Relaxed surfaces of Ga6CoNi2Cu (P3m1)

Miller indices refer to the conventional cell with roughly a = 4.0 Å, c = 9.7 Å. A slab's termination, or an adsorbate's site, needn't be the most stable one. Unless it was free, the lattice is the bulk crystal's, which may come from another functional.

A (10-10) slab (3 Co, 3 Cu, 18 Ga and 6 Ni atoms), relaxed in r2SCAN with the first 10 atoms held:
30
Lattice="4.0369 0 0 0 9.7639 0 0 0 23.4628" pbc="T T F"
Ga 2.018 0.05 10.566
Ga 2.018 5.044 10.566
Co 0 0.662 11.731
Ga 0 3.04 11.731
Ni 0 5.514 11.731
Ga 0 8.009 11.731
Ga 2.018 1.672 12.897
Cu 2.018 4.16 12.897
Ga 2.018 6.652 12.897
Ni 2.018 9.019 12.897
Ga 0 5.303 6.994
Ga 0 0.372 7.125
Co 2.018 0.623 8.211
Ga 2.018 3.006 8.151
Ni 2.018 5.471 8.178
Ga 2.018 7.991 8.259
Cu 0 4.165 9.381
Ga 0 6.647 9.424
Ni 0 9.016 9.434
Ga 0 1.689 9.464
Ga 0 0.03 14
Ga 0 5.072 14.035
Co 2.018 0.642 15.218
Ni 2.018 5.493 15.278
Ga 2.018 7.996 15.348
Ga 2.018 3.047 15.385
Ga 0 1.621 16.218
Ni 0 8.991 16.183
Cu 0 4.144 16.27
Ga 0 6.609 16.296

A (01-12) slab (4 Co, 4 Cu, 24 Ga and 8 Ni atoms), relaxed in r2SCAN with the first 18 atoms held:
40
Lattice="4.0369 0 0 0 12.0093 0 0 0 24.4616" pbc="T T F"
Ga 2.018 3.15 9.963
Cu 0 4.739 10.258
Ni 2.018 10.726 10.271
Ga 2.018 6.137 10.691
Ga 0 0.041 10.756
Co 2.018 1.217 11.347
Ni 0 7.197 11.365
Ga 2.018 8.8 11.65
Ga 0 2.716 11.707
Ga 0 5.185 12.805
Ga 2.018 11.261 12.755
Ni 0 0.752 13.114
Cu 2.018 6.774 13.101
Ga 0 8.172 13.533
Ga 2.018 2.076 13.598
Co 0 3.252 14.19
Ni 2.018 9.232 14.207
Ga 0 10.836 14.492
Ga 0 1.252 7.308
Ga 2.018 7.456 7.351
Cu 2.018 2.776 7.471
Ga 0 4.133 7.641
Ni 0 8.791 7.613
Ga 2.018 10.15 7.731
Ni 2.018 5.147 8.501
Co 0 11.209 8.5
Ga 0 6.69 8.747
Ga 2.018 0.662 8.866
Ga 0 9.252 9.958
Ga 2.018 4.727 14.508
Ga 0 1.315 15.582
Ga 2.018 7.292 15.697
Ni 2.018 2.77 15.957
Cu 0 8.824 15.99
Ga 0 3.888 16.652
Ga 2.018 10.038 16.678
Co 2.018 5.217 16.82
Ni 0 11.279 16.85
Ga 2.018 0.645 17.095
Ga 0 6.465 17.11

A (11-20) slab (6 Co, 6 Cu, 36 Ga and 12 Ni atoms), relaxed in r2SCAN:
60
Lattice="6.9921 0 0 0 9.7639 0 0 0 24.2322" pbc="T T F"
Ga 0.012 5.069 6.865
Ga 0.02 0.035 7.018
Ga 2.313 3.064 6.97
Ga 4.612 6.653 6.979
Ga 2.369 8.02 7.037
Ga 4.555 1.673 7.109
Cu 4.656 4.202 7.051
Ni 2.329 5.513 7.13
Co 2.317 0.647 7.182
Ni 4.668 9.047 7.183
Ga 5.846 3.046 8.997
Ga 1.158 6.648 9.019
Ga 5.836 7.975 9.04
Ga 3.482 0.021 9.14
Co 5.835 0.652 9.102
Ga 1.169 1.686 9.07
Cu 1.148 4.167 9.104
Ga 3.517 5.038 9.079
Ni 5.869 5.501 9.114
Ni 1.144 9.024 9.144
Ga 6.99 0.051 11.112
Co 2.326 0.66 11.127
Ga 4.674 1.681 11.089
Ga 2.329 3.035 11.1
Cu 4.678 4.152 11.094
Ga 0.017 5.043 11.118
Ni 2.344 5.505 11.107
Ga 4.683 6.652 11.089
Ga 2.322 7.988 11.101
Ni 4.671 9.016 11.116
Ga 3.494 0.051 13.12
Co 5.822 0.66 13.105
Ga 1.177 1.681 13.143
Ga 5.825 3.035 13.133
Cu 1.182 4.152 13.138
Ga 3.514 5.043 13.114
Ni 5.84 5.505 13.125
Ga 1.187 6.652 13.143
Ga 5.818 7.988 13.131
Ni 1.175 9.016 13.117
Ga 6.978 0.021 15.092
Co 2.339 0.652 15.13
Cu 4.644 4.167 15.128
Ni 2.372 5.501 15.118
Ni 4.641 9.024 15.088
Ga 4.665 1.686 15.162
Ga 2.35 3.046 15.235
Ga 0.021 5.038 15.153
Ga 4.654 6.648 15.214
Ga 2.34 7.975 15.192
Ni 1.172 9.047 17.05
Co 5.813 0.647 17.051
Ga 1.059 1.673 17.123
Ni 5.825 5.513 17.103
Ga 3.516 0.035 17.214
Cu 1.16 4.202 17.181
Ga 5.865 8.02 17.195
Ga 5.809 3.064 17.263
Ga 1.116 6.653 17.254
Ga 3.508 5.069 17.368

A (01-11) slab (4 Co, 4 Cu, 24 Ga and 8 Ni atoms), relaxed in r2SCAN with the first 13 atoms held:
40
Lattice="4.0369 0 0 -2.0184 10.371 0 0 0 27.2747" pbc="T T F"
Ga 2.018 3.538 12.009
Ga 0 7.106 11.969
Ga 2.018 10.29 12.067
Ni 2.018 1.263 12.824
Ni 2.018 7.941 12.908
Ga 0 9.405 13.622
Ga 0 2.404 13.653
Ga 2.018 5.612 13.742
Co 2.018 3.373 14.544
Cu 0 7.059 14.462
Ga 0 4.717 15.3
Ga 2.018 8.285 15.261
Ga 2.018 1.097 15.359
Ga 0 0.414 7.037
Ga 2.018 3.288 7.374
Co 2.018 0.987 7.999
Cu 0 4.731 7.965
Ga 2.018 5.99 8.478
Ga 0 2.392 8.835
Ga 0 9.126 8.799
Ni 0 0.094 9.589
Ni 0 6.773 9.559
Ga 2.018 8.204 10.279
Ga 2.018 1.201 10.39
Ga 0 4.487 10.506
Cu 2.018 5.899 11.145
Co 0 2.226 11.29
Ni 0 2.443 16.1
Ni 0 9.12 16.214
Ga 0 0.216 16.895
Ga 2.018 3.582 16.874
Ga 0 6.818 17.062
Co 0 4.581 17.837
Cu 2.018 8.231 17.805
Ga 2.018 5.821 18.487
Ga 0 2.377 18.734
Ga 0 9.2 18.779
Ni 2.018 3.547 19.196
Ni 2.018 10.364 19.275
Ga 2.018 1.219 19.816

A (01-13) slab (5 Co, 5 Cu, 30 Ga and 10 Ni atoms), relaxed in r2SCAN with the first 20 atoms held:
50
Lattice="4.0369 0 0 -2.0184 14.3295 0 0 0 25.4894" pbc="T T F"
Ga 0 13.986 10.605
Ni 0 1.199 10.659
Ga 2.018 2.593 10.872
Co 0 3.863 11.218
Ga 2.018 5.404 11.273
Cu 0 9.658 11.834
Ga 2.018 8.042 11.86
Ga 2.018 11.114 11.981
Ni 0 12.286 12.431
Ga 2.018 13.915 12.393
Ga 0 2.216 12.987
Ni 2.018 3.758 13.041
Ga 0 5.152 13.254
Co 2.018 6.422 13.6
Ga 0 7.963 13.655
Ga 0 10.601 14.242
Cu 2.018 12.217 14.216
Ga 0 13.673 14.363
Ni 0 0.516 14.814
Ga 2.018 2.144 14.775
Ga 2.018 6.064 6.995
Cu -0.001 4.659 7.135
Ga 2.017 3.127 7.275
Ga 2.017 8.865 7.498
Ni -0.001 7.127 7.707
Ga 2.018 11.485 8.148
Ga 0 0.068 8.31
Ni -0.001 13.045 8.365
Co 2.018 1.3 8.832
Ga -0.001 2.826 8.888
Ga 0 8.654 9.442
Ga -0.001 5.539 9.517
Cu 2.018 7.132 9.463
Ga -0.001 11.317 9.946
Ni 2.018 9.713 10.125
Ga 2.018 4.787 15.367
Ni 0 6.289 15.41
Ga 2.018 7.662 15.636
Co 0 8.941 15.936
Ga 2.018 10.456 15.973
Cu 2.018 0.47 16.646
Ga 2.018 13.226 16.67
Ni 2.018 3.079 17.017
Ga 0 1.835 17.05
Ga 0 4.543 17.136
Ga -0.001 7.28 17.713
Ni 2.018 8.82 17.716
Co 2.018 11.341 18.159
Ga -0.001 12.606 18.156
Ga -0.001 9.975 18.316

A (01-14) slab (6 Co, 6 Cu, 36 Ga and 12 Ni atoms), relaxed in r2SCAN with the first 20 atoms held:
60
Lattice="4.0369 0 0 0 17.0556 0 0 0 24.4564" pbc="T T F"
Cu 2.018 7.159 11.131
Ga 0 8.621 11.073
Ga 0 11.452 11.089
Ni 2.018 15.674 11.149
Ga 0 0.029 11.165
Ga 0 2.868 11.169
Co 2.018 1.334 11.33
Ga 0 14.14 11.311
Ga 0 5.562 11.382
Ni 2.018 9.845 11.355
Cu 0 10.025 13.133
Ga 2.018 11.487 13.074
Ga 2.018 14.318 13.091
Ni 0 1.485 13.151
Ga 2.018 2.895 13.166
Ga 2.018 5.735 13.171
Co 0 4.201 13.332
Ga 2.018 17.006 13.312
Ga 2.018 8.429 13.384
Ni 0 12.711 13.357
Ga 0 2.933 6.823
Ga 0 5.78 6.941
Ga 0 11.341 7.042
Cu 2.018 1.547 7.138
Ga 0 8.445 7.249
Ni 2.018 10.029 7.249
Ga 0 14.127 7.178
Ga 0 0.048 7.43
Ni 2.018 4.074 7.39
Co 2.018 12.641 7.382
Ga 2.018 5.821 8.903
Ga 2.018 8.533 9.04
Cu 0 4.319 9.127
Ga 2.018 14.266 9.114
Ga 2.018 0.022 9.152
Ni 0 12.835 9.211
Ga 2.018 11.304 9.33
Co 0 15.562 9.29
Ga 2.018 2.754 9.403
Ni 0 6.964 9.44
Ga 0 0.04 15.072
Cu 2.018 12.876 15.099
Ni 2.018 4.317 15.188
Ga 0 5.731 15.18
Ga 0 8.579 15.15
Ga 0 14.274 15.232
Ga 0 2.801 15.304
Co 2.018 7.057 15.292
Ni 2.018 15.586 15.308
Ga 0 11.338 15.437
Ga 2.018 2.682 17.013
Ni 0 1.259 17.149
Ni 0 7.212 17.083
Co 0 9.816 17.204
Ga 2.018 11.317 17.247
Cu 0 15.701 17.184
Ga 2.018 5.699 17.266
Ga 2.018 0.012 17.45
Ga 2.018 8.532 17.443
Ga 2.018 14.042 17.44

A (11-21) slab (6 Co, 6 Cu, 36 Ga and 12 Ni atoms), relaxed in r2SCAN with the first 23 atoms held:
60
Lattice="6.9921 0 0 3.4961 9.9704 0 0 0 25.7695" pbc="T T F"
Ga 3.496 3.714 10.698
Ni 5.827 4.174 10.793
Ga 8.157 5.288 11.023
Ga 5.827 6.617 11.298
Ni 8.157 7.607 11.503
Ga 3.496 8.385 11.664
Co 5.827 8.984 11.787
Ga 4.661 0.003 11.992
Ga 2.331 1.342 12.269
Cu 4.661 2.439 12.495
Ga 6.992 3.305 12.675
Ni 2.331 3.765 12.77
Ga 4.661 4.879 13
Ga 2.331 6.208 13.275
Ni 4.661 7.198 13.479
Ga 6.992 7.976 13.64
Co 9.323 8.575 13.764
Ga 4.661 9.565 13.969
Ga 5.827 0.934 14.245
Cu 1.165 2.03 14.472
Ga 3.496 2.897 14.651
Ni 5.827 3.356 14.746
Ga 8.157 4.471 14.977
Ga 8.214 6.106 7.327
Ga 5.984 7.519 7.513
Ni 8.222 8.448 7.715
Ga 3.54 9.267 7.661
Co 5.83 9.817 7.948
Ga 4.583 0.83 8.027
Ga 2.32 2.2 8.221
Cu 4.626 3.245 8.535
Ga 6.941 4.095 8.538
Ni 2.303 4.554 8.789
Ga 4.655 5.644 8.895
Ga 9.415 7.009 9.412
Ni 4.684 7.98 9.566
Ga 7.009 8.838 9.754
Co 9.354 9.387 9.826
Ga 1.169 0.432 10.001
Ga 5.829 1.768 10.231
Cu 1.141 2.876 10.508
Ga 5.802 5.749 15.295
Ni 8.125 6.785 15.402
Ga 3.476 7.533 15.559
Co 5.819 8.158 15.734
Ga 8.152 9.153 15.963
Ga 2.34 0.525 16.222
Cu 4.639 1.644 16.362
Ni 2.338 2.961 16.723
Ga 6.991 2.743 16.769
Ga 2.389 5.36 17.23
Ga 4.665 4.059 17.264
Ni 4.665 6.427 17.338
Ga 6.996 7.098 17.639
Co 9.283 7.687 17.587
Ga 4.544 8.719 17.863
Cu 1.022 1.184 18.292
Ga 9.221 9.874 18.377
Ni 5.625 2.182 18.555
Ga 3.34 1.832 18.684

A (20-21) slab (6 Co, 6 Cu, 36 Ga and 12 Ni atoms), relaxed in r2SCAN with the first 25 atoms held:
60
Lattice="4.0369 0 0 2.0184 19.8383 0 0 0 25.7618" pbc="T T F"
Ni 4.037 8.468 10.945
Ni 2.018 14.833 10.901
Ga 2.018 17.289 11.34
Ga 2.018 4.349 11.391
Ga 4.037 10.846 11.371
Cu 4.037 13.295 11.809
Co 2.018 19.668 11.766
Ga 4.037 2.171 12.185
Ga 2.018 9.044 12.232
Ga 4.037 15.748 12.248
Ni 4.037 4.606 12.621
Ni 4.037 18.079 12.666
Ga 2.018 0.619 13.091
Ga 4.037 7.062 13.061
Ga 2.018 13.96 13.112
Cu 2.018 3.068 13.53
Co 4.037 9.441 13.487
Ga 4.037 11.782 13.906
Ga 2.018 5.521 13.969
Ga 2.018 18.656 13.953
Ni 4.037 14.217 14.342
Ni 2.018 7.852 14.386
Ga 4.037 3.733 14.833
Ga 2.018 10.23 14.812
Ga 4.037 16.673 14.782
Ga 4.036 0.475 7.172
Ga 4.037 5.271 7.917
Ga 4.037 17.934 8.14
Co 2.018 0.467 8.292
Ga 2.018 2.81 8.646
Ga 4.038 9.938 8.858
Ga 2.019 16.318 8.87
Ni 2.018 5.203 9.116
Ni 2.018 18.702 9.257
Ga 2.019 7.654 9.623
Ga 4.037 14.8 9.624
Ga 4.037 1.27 9.721
Co 2.019 10.019 9.985
Cu 4.037 3.712 10.072
Ga 2.018 12.36 10.419
Ga 4.037 19.345 10.528
Ga 4.037 6.136 10.554
Cu 2.018 12.684 15.215
Co 4.036 19.056 15.198
Ga 4.037 8.399 15.603
Ga 2.019 1.528 15.791
Ga 2.017 15.165 15.87
Ni 2.019 17.493 15.929
Ni 2.019 3.937 16.111
Ga 2.019 19.817 16.404
Ga 2.018 6.369 16.616
Ga 4.036 13.709 16.667
Cu 4.037 2.434 16.873
Co 2.018 8.75 16.9
Ga 4.037 4.841 17.327
Ga 2.018 11.037 17.467
Ni 4.037 7.193 17.608
Ni 2.018 13.348 17.676
Ga 4.037 9.512 18.095
Cu 4.037 12.022 18.394
